Relaxed surfaces of ScHf5N4 (C2/m)

Miller indices refer to the conventional cell with roughly a = 13.7 Å, b = 3.2 Å, c = 6.5 Å, beta = 104.2°. A slab's termination, or an adsorbate's site, needn't be the most stable one. Unless it was free, the lattice is the bulk crystal's, which may come from another functional.

A (11-2) slab with N added as an adsorbate (Hf20N17Sc4), relaxed in r2SCAN with the first 20 atoms held:
41
Lattice="6.998 0 0 3.0552 8.6428 0 0 0 22.0004" pbc="T T F"
N 2.317 6.454 6.229
N 5.16 7.978 6.19
N 4.887 0.803 6.267
N 7.711 2.245 6.319
Hf 4.403 5.936 6.316
Hf 7.283 7.309 6.348
Sc 6.987 0.008 6.418
Hf 2.748 1.386 6.417
Hf 5.659 2.84 6.413
Hf 8.516 4.369 6.465
Hf 4.943 0.718 8.568
N 2.822 1.459 8.556
N 5.666 2.859 8.578
N 8.458 4.328 8.598
Hf 6.318 5.031 8.646
Hf 2.299 6.498 8.615
Hf 5.182 7.931 8.559
N 3.078 8.638 8.611
Sc 7.738 2.131 8.667
Hf 3.542 3.57 8.68
Hf 2.887 1.397 10.841
Hf 5.691 2.887 10.8
Sc 8.492 4.331 10.828
N 0.762 2.13 10.922
Hf 4.296 5.726 10.929
N 9.22 6.455 10.908
Hf 7.112 7.153 10.905
Hf 9.995 8.584 10.866
N 3.555 3.564 10.955
N 6.415 4.983 10.967
Hf 0.774 2.061 13.041
Hf 3.524 3.546 13.07
Hf 6.467 5.098 13.09
Sc 2.289 6.448 13.091
Hf 5.063 7.879 13.088
Hf 4.805 0.512 13.189
N 2.791 1.411 13.245
N 1.499 4.212 13.175
N 4.355 5.634 13.234
N 9.979 8.641 13.235
N 7.163 7.112 13.3

A (100) slab with N added as an adsorbate (Hf20N17Sc4), relaxed in r2SCAN with the first 20 atoms held:
41
Lattice="6.4585 0 0 0 6.5055 0 0 0 26.1002" pbc="T T F"
N 0 3.136 6.221
N 3.229 3.136 6.221
Hf 1.615 1.599 6.369
Hf 4.844 1.599 6.369
Hf 1.615 4.686 6.391
Hf 4.844 4.686 6.391
N 1.615 1.519 8.459
N 4.844 1.519 8.459
Sc 0 3.149 8.528
Sc 3.229 3.149 8.528
N 1.615 4.749 8.517
N 4.844 4.749 8.517
Hf 0 6.38 8.51
Hf 3.229 6.38 8.51
Hf 1.615 1.575 10.646
Hf 4.844 1.575 10.646
N 0 3.113 10.722
N 3.229 3.113 10.722
Hf 1.615 4.668 10.724
Hf 4.844 4.668 10.724
N 1.615 1.482 12.874
N 4.844 1.484 12.891
Hf 3.231 6.432 12.867
Hf 6.456 6.432 12.867
Hf 3.23 3.017 12.951
Hf 6.457 3.017 12.951
Hf 4.844 4.725 15.039
Sc 1.615 1.447 15.065
Sc 4.844 1.445 15.09
Hf 1.615 4.72 15.07
N 0.019 6.348 15.113
N 3.21 6.348 15.113
N 0.017 3.078 15.16
N 3.213 3.078 15.16
Hf 0.042 3.037 17.236
Hf 3.187 3.037 17.236
Hf 0.041 6.381 17.217
Hf 3.188 6.381 17.217
N 1.615 1.46 17.343
N 4.844 1.464 17.424
N 1.615 4.712 17.381
